Relaxed surfaces of ZnNi12O16H10F4 (C2/m)

Miller indices refer to the conventional cell with roughly a = 25.8 Å, b = 3.0 Å, c = 9.6 Å, beta = 100.9°. A slab's termination, or an adsorbate's site, needn't be the most stable one. Unless it was free, the lattice is the bulk crystal's, which may come from another functional.

A (20-1) slab (8 F, 20 H, 24 Ni, 32 O and 2 Zn atoms, net moment 16 μB), relaxed in r2SCAN+U:
86
Lattice="3.045 0 0 1.5225 14.5262 0 0 0 34.501" pbc="T T F"
H 3.045 11.613 7.22
O 3.045 10.942 7.903
Ni 1.523 9.702 8.317
H 3.045 7.497 8.541
O 3.045 8.453 8.608
H 1.523 13.699 8.906
O 1.523 13.029 9.59
Ni 3.045 11.733 9.886
O 1.523 10.311 10.25
H 1.523 1.286 10.604
Ni 3.045 8.871 10.693
H 1.523 6.664 11.109
O 1.523 7.637 11.124
O 1.523 0.566 11.237
Ni 1.523 13.774 11.505
F 1.523 4.969 11.772
O 3.045 12.327 11.886
Ni 1.523 10.934 12.315
F 3.045 2.629 12.735
O 3.045 9.513 12.673
Zn 3.045 4.653 13.015
Ni 1.523 1.264 13.113
Ni 1.523 8.084 13.072
F 3.045 6.731 13.461
O 1.523 14.354 13.511
Ni 3.045 12.953 13.94
O 1.523 11.529 14.307
F 1.523 4.461 14.419
Ni 3.045 10.097 14.714
O 1.523 8.763 14.941
O 1.523 1.695 15.049
H 1.523 2.661 15.084
H 3.045 6.729 15.3
Ni 3.045 0.456 15.561
H 1.523 8.058 15.599
O 3.045 13.548 15.953
O 3.045 6.365 16.197
Ni 1.523 12.138 16.375
Ni 1.523 5.06 16.459
H 3.045 2.935 16.57
O 3.045 10.81 16.598
O 3.045 3.825 16.935
H 1.523 9.012 17.154
H 3.045 10.205 17.347
O 3.045 0.865 17.566
H 3.045 1.756 17.931
O 1.523 8.408 17.903
Ni 3.045 14.157 18.042
Ni 3.045 7.079 18.126
O 1.523 12.852 18.304
O 1.523 5.669 18.548
Ni 3.045 4.235 18.94
H 3.045 11.159 18.902
H 1.523 12.488 19.201
H 1.523 2.03 19.417
O 1.523 2.996 19.452
O 3.045 10.454 19.561
Ni 1.523 9.12 19.787
F 1.523 0.23 20.082
O 3.045 7.688 20.195
Ni 1.523 6.264 20.561
O 3.045 4.863 20.99
F 1.523 12.486 21.04
Ni 1.523 3.427 21.388
Ni 3.045 11.133 21.429
Zn 3.045 0.038 21.486
F 3.045 2.062 21.766
O 1.523 9.704 21.828
Ni 3.045 8.283 22.186
O 1.523 6.89 22.615
F 3.045 14.248 22.73
Ni 3.045 5.443 22.996
O 1.523 4.125 23.264
O 3.045 11.58 23.377
H 3.045 12.553 23.392
Ni 1.523 10.346 23.808
H 1.523 3.405 23.897
O 3.045 8.906 24.251
Ni 1.523 7.484 24.615
O 3.045 6.189 24.911
H 3.045 5.518 25.595
O 1.523 10.764 25.893
H 1.523 11.72 25.96
Ni 3.045 9.515 26.184
O 1.523 8.275 26.598
H 1.523 7.604 27.281

A (100) slab (4 F, 10 H, 12 Ni, 16 O and 1 Zn atoms, net moment 8 μB), relaxed in r2SCAN+U with the first 16 atoms held:
43
Lattice="3.045 0 0 0 9.5608 0 0 0 26.9254" pbc="T T F"
O 1.523 0.326 11.47
H 0 6.614 11.648
O 0 7.54 11.914
Ni 1.523 3.895 12.051
Ni 0 1.368 12.523
Ni 1.523 8.401 12.967
O 0 4.741 13.094
H 0 5.69 13.257
O 1.523 2.383 13.569
O 0 9.438 14.028
H 1.523 6.131 14.34
O 1.523 7.079 14.503
Ni 0 3.42 14.629
Ni 1.523 0.892 15.074
Ni 0 7.926 15.546
O 1.523 4.28 15.683
F 0 8.172 6.931
Zn 1.523 7.142 7.623
H 1.523 3.097 7.656
F 0 5.815 7.871
H 0 0.428 8.19
O 1.523 3.32 8.588
O 0 0.753 9.097
Ni 0 4.329 9.43
F 1.523 7.814 9.478
Ni 1.523 1.806 9.942
O 1.523 5.204 10.444
H 1.523 6.168 10.397
Ni 0 8.877 10.448
O 0 2.844 11.005
H 1.523 5.194 15.984
O 0 1.905 16.122
O 1.523 8.951 16.596
Ni 1.523 3.005 17.194
O 0 6.577 17.209
H 0 5.612 17.389
Ni 0 0.473 17.631
F 0 4.013 18.088
Ni 1.523 7.536 18.087
O 1.523 1.481 18.5
O 0 8.466 19.019
H 1.523 1.796 19.405
H 0 8.771 19.927

A (311) slab (16 F, 40 H, 48 Ni, 64 O and 4 Zn atoms, net moment 32 μB), relaxed in r2SCAN+U:
172
Lattice="10.034 0 0 -0.9328 13.6429 0 0 0 25.1034" pbc="T T F"
H 8.402 7.613 7.069
F 5.423 11.849 7.06
Ni 3.956 13.121 7.326
O 3.533 0.935 7.456
H 5.494 2.68 7.644
F 5.574 8.831 7.609
H 2.535 10.925 7.594
Ni 2.155 2.437 7.655
O 0.843 3.943 7.688
O 8.305 6.896 7.701
Ni 9.596 5.457 7.777
H 6.299 6.031 7.79
O 5.36 5.851 7.947
O 2.643 11.819 7.944
Ni 1.248 13.271 8.131
H 7.297 4.114 8.169
O 0.787 1.101 8.26
Ni 4.26 7.391 8.304
O 2.798 8.69 8.275
Ni 9.511 2.66 8.351
O 8.235 4.179 8.389
Zn 6.011 10.491 8.401
H -0.3 11.105 8.405
O 5.492 2.861 8.591
H 7.227 1.47 8.675
O -0.206 12.023 8.694
H 3.15 9.379 8.85
Ni 8.438 13.396 8.846
O 8.153 1.297 8.891
Ni 4.293 4.475 8.867
O 2.865 5.952 9.047
O -0.073 8.862 9.021
Ni 1.45 7.525 9.129
O 4.506 13.418 9.179
Ni 4.216 1.434 9.346
F 6.99 12.027 9.338
H 5.445 13.219 9.304
O 2.804 2.958 9.48
Ni 1.441 4.518 9.59
Ni 8.545 7.592 9.62
O 0.026 6.038 9.672
H 0.004 9.48 9.755
F 4.56 10.482 9.781
F 7.063 9.316 9.875
Ni 3.201 12.024 9.943
H 6.425 6.232 10.03
O 1.801 13.592 10.1
Ni 1.337 1.507 10.226
H 1.692 9.95 10.231
O -0.051 3.065 10.315
F 4.723 7.654 10.296
H 6.519 3.167 10.358
Ni 8.553 4.648 10.361
O 7.292 6.241 10.454
O 1.806 10.787 10.691
Ni 0.341 12.182 10.707
O 9.876 0.092 10.805
O 4.591 4.685 10.827
Ni 8.497 1.683 10.908
H 8.474 10.244 10.871
O 7.231 3.245 11.008
Ni 3.344 6.256 10.994
O 1.911 7.648 11.073
H 5.487 4.699 11.182
Zn 5.482 9.277 11.169
H 6.295 0.2 11.264
O 4.553 1.722 11.325
O 8.901 10.954 11.375
Ni 3.289 3.288 11.528
H 2.285 8.413 11.529
Ni 7.496 12.357 11.45
O 7.198 0.267 11.595
H 5.454 1.923 11.602
O 1.882 4.845 11.659
Ni 0.452 6.421 11.741
O 8.99 7.806 11.656
O 3.595 12.314 11.901
H 9.137 8.684 12.023
Ni 3.302 0.294 12.097
F 6.073 10.996 12.087
H 4.521 12.117 12.098
O 1.837 1.856 12.189
Ni 0.418 3.449 12.279
O 9.031 5.005 12.377
Ni 7.563 6.609 12.436
F 3.733 9.376 12.405
F 6.153 8.167 12.698
Ni 2.323 10.933 12.667
O 0.855 12.537 12.727
Ni 0.367 0.45 12.824
O 8.981 2.043 12.915
Ni 7.516 3.605 13.006
H 5.365 5.425 13.005
F 3.812 6.546 13.016
H 0.749 8.858 13.08
O 6.291 5.229 13.203
O 0.895 9.736 13.447
Ni -0.601 11.121 13.362
O 8.004 12.697 13.445
H 5.364 1.976 13.501
O 3.62 3.633 13.509
Ni 7.529 0.611 13.576
H 7.601 9.129 13.575
Ni 2.39 5.186 13.653
O 0.984 6.588 13.728
O 6.266 2.177 13.778
H 4.523 3.7 13.84
Zn 4.403 8.265 13.934
H 4.398 12.844 13.921
O 7.975 9.894 14.031
O 3.587 0.654 14.095
Ni 6.542 11.286 14.11
Ni 2.322 2.216 14.195
H 1.411 7.298 14.232
O 0.942 3.808 14.299
O 5.295 12.857 14.277
Ni 9.545 5.36 14.397
O 8.08 6.755 14.412
O 2.594 11.301 14.65
H 4.299 0.732 14.745
Ni 1.333 12.895 14.742
O 0.836 0.834 14.789
F 5.162 9.888 14.808
Ni 9.481 2.392 14.877
H 8.194 7.592 14.873
O 8.085 3.95 15.004
H 3.461 11.31 15.073
Ni 6.684 5.518 15.16
F 2.823 8.226 15.229
F 5.326 7.06 15.323
H -0.152 8.062 15.348
O -0.175 11.504 15.431
Ni 1.34 9.95 15.484
Ni 8.445 13.025 15.513
O 8.015 0.941 15.623
Ni 6.602 2.465 15.757
H 4.44 4.323 15.799
F 2.896 5.515 15.765
O 5.38 4.125 15.924
Ni 8.435 10.017 15.975
O -0.075 8.68 16.082
O 7.021 11.59 16.057
O 2.666 2.602 16.213
Ni 5.592 13.067 16.236
Ni 1.447 4.146 16.257
H 6.735 8.163 16.254
H 3.592 2.43 16.428
O 0.058 5.519 16.409
O 5.326 1.038 16.513
H 0.151 6.437 16.699
Zn 3.875 7.052 16.703
O 1.651 13.363 16.715
Ni 1.307 1.239 16.753
O -0.003 2.798 16.844
O 7.087 8.853 16.829
Ni 5.626 10.151 16.799
H 2.589 13.428 16.935
Ni 8.638 4.271 16.972
O 7.243 5.723 17.16
O 4.526 11.691 17.156
H 3.587 11.511 17.314
Ni 0.29 12.085 17.326
Ni 8.663 1.462 17.448
O 1.58 10.646 17.402
O 9.043 13.599 17.415
H 5.324 1.219 17.459
H 7.351 6.617 17.51
F 4.312 8.712 17.494
O 7.286 2.964 17.647
Ni 5.93 4.421 17.778
F 4.463 5.693 18.044
H 1.484 9.929 18.034

A (201) slab (8 F, 20 H, 24 Ni, 32 O and 2 Zn atoms, net moment 16 μB), relaxed in r2SCAN+U:
86
Lattice="3.045 0 0 1.5225 17.4379 0 0 0 31.1253" pbc="T T F"
F 1.523 16.512 7.058
H 3.045 14.133 7.587
H 1.523 1.452 7.702
Ni 3.045 16.489 8.321
O 3.045 14.482 8.48
O 1.523 1.049 8.572
H 1.523 11.885 9.052
H 3.045 3.663 9.258
Ni 1.523 14.359 9.782
Ni 3.045 1.111 9.879
O 1.523 12.321 9.905
O 1.523 16.45 9.908
O 3.045 3.171 10.079
H 3.045 9.652 10.434
Ni 3.045 12.169 11.212
O 3.045 10.094 11.283
O 3.045 14.272 11.307
Ni 3.045 16.407 11.313
O 1.523 1.106 11.394
Ni 1.523 3.221 11.38
F 1.523 5.475 11.406
Zn 3.045 6.45 12.243
F 1.523 7.765 12.482
Ni 1.523 9.949 12.587
O 3.045 3.136 12.716
O 1.523 12.072 12.704
Ni 1.523 14.23 12.718
Ni 3.045 1.048 12.838
O 1.523 16.336 12.815
H 3.045 3.781 13.431
O 3.045 9.966 13.922
F 3.045 5.672 14.018
O 1.523 0.878 14.189
Ni 3.045 12.025 14.15
O 3.045 14.144 14.221
Ni 3.045 16.288 14.26
H 1.523 3.198 14.645
H 1.523 8.008 14.726
H 3.045 9.399 14.699
H 1.523 1.377 15.011
O 1.523 3.642 15.5
Ni 1.523 5.624 15.499
O 1.523 12.114 15.521
O 1.523 7.615 15.604
Ni 1.523 14.105 15.626
O 1.523 16.087 15.625
H 3.045 0.914 16.115
H 3.045 10.33 16.427
H 1.523 11.721 16.399
H 1.523 16.531 16.48
O 3.045 1.413 16.937
Ni 3.045 3.441 16.866
O 3.045 5.585 16.904
Ni 3.045 7.704 16.975
F 3.045 14.057 17.107
O 3.045 9.763 17.203
H 3.045 15.947 17.694
Ni 1.523 1.243 18.287
O 1.523 3.393 18.31
Ni 1.523 5.498 18.407
O 1.523 7.657 18.421
O 3.045 16.593 18.409
Ni 1.523 9.779 18.538
F 1.523 11.964 18.643
Zn 3.045 13.279 18.883
O 3.045 1.185 19.731
F 1.523 14.254 19.72
Ni 1.523 16.508 19.745
Ni 3.045 3.322 19.812
O 3.045 5.457 19.818
O 3.045 9.635 19.842
Ni 3.045 7.56 19.913
H 3.045 10.076 20.692
O 3.045 16.558 21.046
Ni 1.523 1.18 21.247
O 1.523 3.279 21.217
O 1.523 7.408 21.221
Ni 1.523 5.37 21.343
H 3.045 16.066 21.867
H 1.523 7.844 22.073
O 3.045 1.242 22.553
O 3.045 5.247 22.645
Ni 3.045 3.24 22.804
H 3.045 0.839 23.423
H 3.045 5.595 23.539
F 1.523 3.217 24.068

A (001) slab (8 F, 20 H, 24 Ni, 32 O and 2 Zn atoms, net moment 16 μB), relaxed in r2SCAN+U with the first 53 atoms held:
86
Lattice="3.045 0 0 1.5225 12.8894 0 0 0 33.6268" pbc="T T F"
O 1.523 0.806 11.597
O 3.045 3.64 11.623
O 1.523 11.287 11.609
O 1.523 6.088 11.675
O 3.045 8.69 11.652
H 3.045 2.728 11.93
Ni 3.045 0.167 12.786
Ni 1.523 7.855 12.846
Ni 3.045 10.45 12.831
Ni 3.045 5.249 12.892
H 3.045 2.687 13.747
O 1.523 9.615 14.026
O 3.045 12.217 14.002
O 3.045 1.776 14.055
O 1.523 4.609 14.08
O 3.045 7.018 14.068
H 1.523 3.835 14.656
Ni 1.523 1.113 15.201
Ni 3.045 8.769 15.244
Ni 1.523 11.39 15.224
Ni 1.523 6.191 15.27
O 3.045 0.298 16.25
O 1.523 7.896 16.288
O 3.045 10.527 16.252
F 1.523 2.9 16.379
F 3.045 5.364 16.474
H 3.045 0.572 17.177
H 1.523 7.811 17.248
H 3.045 10.546 17.214
Zn 3.045 3.61 17.533
H 3.045 12.3 17.818
H 3.045 6.649 17.889
H 1.523 9.565 17.852
F 3.045 1.857 18.593
F 1.523 4.321 18.687
O 3.045 6.923 18.816
O 1.523 9.584 18.814
O 3.045 12.214 18.778
Ni 1.523 1.029 19.796
Ni 3.045 8.72 19.842
Ni 1.523 11.341 19.822
Ni 1.523 6.108 19.865
H 1.523 3.386 20.411
O 3.045 0.202 20.998
O 1.523 2.611 20.986
O 3.045 5.445 21.011
O 3.045 10.496 21.041
O 1.523 7.893 21.064
H 3.045 4.534 21.319
Ni 3.045 1.972 22.174
Ni 1.523 9.66 22.235
Ni 3.045 12.255 22.22
Ni 3.045 7.054 22.281
F 1.523 1.559 7.017
Zn 3.045 1.678 8.211
H 3.045 10.492 8.442
H 3.045 5.166 8.475
H 1.523 7.795 8.474
F 1.523 12.884 9.201
F 1.523 2.552 9.323
O 3.045 5.142 9.433
O 1.523 7.769 9.432
O 3.045 10.388 9.395
Ni 1.523 9.526 10.43
Ni 3.045 12.094 10.409
Ni 1.523 4.312 10.469
Ni 3.045 6.921 10.463
H 1.523 1.591 11.036
H 3.045 4.495 23.208
O 1.523 1.154 23.398
O 1.523 6.386 23.437
O 3.045 8.852 23.416
O 1.523 11.458 23.408
O 3.045 3.583 23.526
H 1.523 5.676 24.082
Ni 3.045 0.268 24.608
Ni 1.523 2.824 24.578
Ni 3.045 10.554 24.631
Ni 1.523 7.981 24.691
O 3.045 12.343 25.636
O 3.045 2.096 25.658
F 3.045 7.221 25.736
O 1.523 9.742 25.666
H 3.045 2.041 26.615
H 1.523 9.564 26.608
H 3.045 12.263 26.591

A (311) slab (16 F, 40 H, 48 Ni, 64 O and 4 Zn atoms, net moment 32 μB), relaxed in r2SCAN+U:
172
Lattice="10.034 0 0 -0.9328 13.6429 0 0 0 24.8012" pbc="T T F"
Ni 3.71 13.488 7.029
H 8.266 7.795 7.147
H 2.5 11.136 7.081
O 3.338 1.143 7.214
F 8.179 10.297 7.42
Ni 2.047 2.629 7.51
F 5.505 8.838 7.469
O 2.63 11.978 7.532
O 0.742 4.085 7.592
Ni 9.535 5.608 7.746
H 6.314 6.216 7.793
O 8.242 7.049 7.756
H 7.27 4.476 7.893
O 5.391 5.927 7.865
Ni 1.128 13.4 7.875
H -0.688 11.369 8.036
O 0.709 1.255 8.086
O 2.705 8.646 8.072
Ni 9.408 2.784 8.208
Ni 4.213 7.423 8.18
O 8.136 4.321 8.289
O 5.385 2.893 8.375
H -0.28 9.301 8.364
Zn 6.537 10.172 8.352
H 7.157 1.32 8.47
O -0.274 12.153 8.456
H 2.969 9.433 8.561
O 8.081 1.377 8.738
H 6.286 3.002 8.692
Ni 4.309 4.526 8.741
Ni 8.402 13.516 8.683
O 4.529 13.427 8.755
O 2.843 5.958 8.943
H 5.431 13.072 8.885
Ni 1.436 7.524 9.065
F 6.919 12.137 9.129
Ni 4.172 1.505 9.153
O -0.009 8.902 9.201
O 2.768 3.013 9.348
Ni 1.401 4.568 9.509
F 4.733 10.544 9.46
Ni 3.211 12.006 9.569
O -0.016 6.06 9.654
Ni 8.561 7.625 9.707
O 2.743 0.006 9.797
H 1.292 10.076 9.922
Ni 1.302 1.574 10.05
H 6.398 6.355 10.047
F 7.103 9.158 9.962
O -0.129 3.113 10.185
F 4.689 7.67 10.169
Ni 8.487 4.691 10.304
O 1.785 10.814 10.336
O 7.251 6.265 10.492
Ni 0.351 12.244 10.456
O 9.858 0.164 10.631
H 6.31 3.276 10.61
H 8.834 10.242 10.607
O 4.601 4.719 10.719
Ni 8.447 1.717 10.777
Ni 3.328 6.261 10.892
H 6.289 0.145 11.047
O 7.193 3.283 10.995
O 1.898 7.623 10.999
Zn 5.384 9.329 11.022
O 4.546 1.716 11.125
H 5.474 4.876 11.098
O 8.936 11.044 11.136
Ni 7.483 12.37 11.226
O 7.169 0.273 11.417
H 5.452 1.773 11.444
Ni 3.3 3.307 11.398
H 2.259 8.438 11.368
O 3.598 12.307 11.528
O 1.878 4.836 11.569
Ni 0.443 6.407 11.707
O 8.994 7.785 11.708
Ni 3.284 0.281 11.83
H 4.512 12.085 11.759
F 6.051 11.034 11.895
O 1.842 1.874 12.008
H 9.109 8.673 12.056
Ni 0.407 3.445 12.163
F 3.746 9.388 12.219
O 9.009 4.978 12.323
Ni 2.315 10.936 12.319
Ni 7.571 6.606 12.483
O 0.876 12.564 12.478
Ni 0.377 0.454 12.639
F 6.14 8.155 12.582
H 0.777 8.869 12.745
O 8.977 2.025 12.793
F 3.835 6.508 12.906
Ni 7.534 3.619 12.971
H 5.374 5.457 13.042
O 0.892 9.758 13.093
Ni -0.591 11.135 13.094
O 8.008 12.706 13.232
O 6.287 5.235 13.273
Ni 7.518 0.592 13.403
H 5.366 2.126 13.357
O 3.649 3.626 13.384
H 7.626 9.104 13.433
Ni 2.403 5.172 13.575
O 6.273 2.183 13.676
O 0.95 6.498 13.665
H 4.412 12.666 13.703
O 3.625 0.616 13.807
H 4.529 3.754 13.754
Zn 4.502 8.213 13.78
O 7.988 9.919 13.802
Ni 6.558 11.281 13.91
Ni 2.372 2.182 14.024
O 5.285 12.824 14.082
H 4.508 0.623 14.191
O 0.961 3.735 14.17
H 1.051 7.3 14.194
Ni 9.535 5.298 14.345
O 2.635 11.277 14.309
O 8.101 6.728 14.466
Ni 1.399 12.851 14.497
O 0.914 0.787 14.617
F 5.197 9.872 14.632
Ni 9.517 2.325 14.751
F 2.782 8.384 14.839
H 3.487 11.188 14.754
H 8.594 7.466 14.879
O 8.075 3.893 15.004
Ni 1.325 9.918 15.094
O -0.132 11.483 15.147
Ni 6.674 5.536 15.232
F 5.153 6.998 15.341
Ni 8.484 12.974 15.292
O 8.05 0.886 15.453
Ni 6.646 2.394 15.648
O -0.139 8.64 15.601
F 2.967 5.405 15.672
Ni 8.45 10.018 15.737
H 4.455 4.47 15.916
O 7.043 11.584 15.858
O 5.356 4.115 16.046
H 4.532 0.897 16.109
O 2.738 2.522 16.063
Ni 1.484 4.026 16.118
Ni 5.577 13.016 16.06
H 6.917 8.109 16.24
H 3.661 2.58 16.331
O 0.125 5.389 16.345
O 5.434 1.006 16.426
Zn 3.348 7.371 16.449
H 0.131 8.241 16.437
O 1.75 13.221 16.513
Ni 1.41 1.116 16.593
Ni 5.672 10.119 16.621
O 0.076 2.644 16.715
O 7.18 8.896 16.729
H 0.539 6.174 16.765
Ni 8.758 4.142 16.926
O 4.495 11.616 16.936
H 2.616 13.066 16.908
O 1.643 10.493 17.045
H 3.571 11.327 17.008
Ni 0.351 11.934 17.056
O -0.89 13.457 17.209
Ni 8.771 1.27 17.291
O 7.255 5.565 17.269
F 4.381 8.704 17.332
F 1.706 7.246 17.381
O 7.48 2.756 17.587
H 7.386 6.407 17.72
H 1.619 9.748 17.654
Ni 6.175 4.054 17.772

A (310) slab (16 F, 40 H, 48 Ni, 64 O and 4 Zn atoms, net moment 32 μB), relaxed in r2SCAN+U:
172
Lattice="9.5608 0 0 -2.4337 13.4565 0 0 0 28.1711" pbc="T T F"
H 5.583 0.743 6.795
O 5.722 1.603 7.197
H 7.624 3.209 7.196
Ni 4.194 2.469 7.946
O 7.585 3.408 8.135
F 8.351 0.378 8.383
O 2.72 3.615 8.455
H 3.192 0.092 8.565
H 0.013 7.022 8.615
Ni 6.125 4.555 8.737
O 3.26 0.994 8.883
Ni 6.837 1.635 8.923
Ni 1.407 4.949 8.915
H 7.003 7.886 9.025
O 4.717 5.822 9.214
O 0.026 6.269 9.212
F 6.403 10.845 9.236
H -0.501 3.477 9.329
Ni 1.754 2.16 9.435
O 5.268 2.92 9.611
Zn 6.65 12.67 9.673
O 0.363 3.511 9.792
Ni 3.304 7.124 9.766
H 3.313 12.706 9.829
O 6.763 8.011 9.945
H 8.056 5.296 9.99
O 5.904 0.164 10.089
O 1.854 8.459 10.14
Ni 3.785 4.256 10.162
F 0.809 0.586 10.346
O 7.192 4.996 10.328
Ni 5.458 9.394 10.318
Ni 4.316 1.307 10.649
O 2.297 5.595 10.637
Ni 0.459 9.781 10.607
O 3.895 10.485 10.665
O 7.658 1.943 10.785
H 8.6 2.143 10.759
Ni 5.852 6.407 10.822
F -0.901 11.26 10.933
Ni 0.78 6.986 11.041
H -1.456 8.342 11.115
H 4.29 11.228 11.136
O 2.739 2.674 11.175
H 0.425 12.625 11.344
Ni 6.358 3.381 11.385
O 4.348 7.722 11.353
O -0.57 8.418 11.535
F 5.931 12.445 11.486
Ni 1.231 4.065 11.671
O 0.843 13.409 11.729
Ni 2.894 9.113 11.799
Ni 6.853 0.429 11.877
O 4.811 4.74 11.931
H 8.559 5.367 11.908
O -0.075 5.505 12.138
F 6.339 9.685 12.093
Ni 1.769 1.157 12.206
O 1.298 10.277 12.294
O 5.32 1.825 12.417
Ni 3.309 6.131 12.446
H 1.306 11.21 12.535
O 6.683 6.787 12.638
Zn 7.312 11.345 12.555
H 9.04 2.337 12.688
O 0.421 2.542 12.705
H 7.616 7.028 12.659
H 3.235 11.634 12.734
Ni 3.817 3.204 12.947
O 1.801 7.507 12.92
O 3.436 12.527 13.029
Ni 5.361 8.165 13.14
O 7.193 3.808 13.162
H 8.131 4.026 13.177
F -1.634 13.125 13.244
O 2.292 4.592 13.435
Ni 0.252 8.915 13.4
Ni 4.304 0.263 13.487
O 3.872 9.393 13.571
H 8.68 0.716 13.652
O 7.721 0.825 13.667
Ni 5.854 5.245 13.674
H 4.306 10.215 13.835
Ni 0.751 6.003 13.942
F -1.182 10.35 13.919
O 2.788 1.656 13.978
Ni 6.377 2.286 14.23
O 4.339 6.632 14.193
F 5.875 11.395 14.252
H 0.388 11.53 14.336
Ni 1.273 3.044 14.497
O -0.594 7.463 14.504
H 8.008 7.573 14.519
O 0.821 12.352 14.6
O 4.835 3.697 14.736
Ni 2.823 8.025 14.684
Ni 4.442 12.83 14.771
F 6.328 8.62 14.927
Ni 1.766 0.123 15.031
H 8.557 4.262 14.994
O -0.066 4.481 15.009
O 1.258 9.218 15.142
Ni 3.31 5.085 15.224
O 5.326 0.781 15.251
H 1.458 10.111 15.437
H 9.072 1.261 15.512
O 0.444 1.501 15.533
O 6.706 5.746 15.466
H 7.648 5.952 15.483
Zn 6.942 10.4 15.616
H 3.387 10.535 15.636
Ni 3.818 2.157 15.725
O 1.807 6.463 15.754
O 3.396 11.468 15.877
O 7.202 2.784 16.033
Ni 5.358 7.131 15.966
F -1.646 12.06 16.078
O 2.317 3.549 16.24
H 8.129 2.922 16.263
Ni 0.274 7.86 16.294
O 3.851 8.336 16.442
Ni 1.799 12.632 16.372
Ni 5.896 4.223 16.5
O 5.264 13.328 16.637
F -1.237 9.3 16.685
O 2.779 0.567 16.818
Ni 0.769 4.907 16.786
H 4.268 9.12 16.827
O 4.388 5.615 16.997
H 0.404 10.517 17.035
Ni 6.347 1.302 17.13
H 6.149 13.403 17.056
F 5.594 10.486 17.238
Ni 1.275 1.881 17.349
H 8.088 6.145 17.413
O -0.531 6.346 17.386
O 4.83 2.694 17.534
Ni 2.811 6.981 17.522
O 0.799 11.26 17.506
Ni 4.235 11.964 17.564
O -0.065 3.292 17.843
F 6.319 7.703 17.825
Ni -0.765 12.351 17.853
Ni 3.342 4.033 18.009
O 2.839 13.286 18.031
O 1.223 8.124 18.082
O 0.364 0.278 18.226
H 8.631 2.992 18.182
H 1.38 9.039 18.342
Ni 3.823 1.165 18.405
O 6.764 4.778 18.379
Zn 7.604 9.075 18.498
O 1.859 5.368 18.56
Ni 5.373 6.129 18.737
H 7.628 4.812 18.842
F -1.71 10.9 18.936
O 7.101 2.019 18.959
O 2.41 2.467 18.958
H 0.124 0.402 19.146
Ni 0.29 6.653 19.248
Ni 5.72 3.339 19.256
O 3.867 7.295 19.288
Ni 1.002 3.733 19.434
H 7.114 1.267 19.556
H 3.935 8.197 19.606
O 4.407 4.674 19.716
F -1.224 7.911 19.788
O -0.458 4.88 20.036
Ni 2.933 5.82 20.225
H -0.497 5.08 20.975
O 1.405 6.686 20.974
H 1.544 7.546 21.376
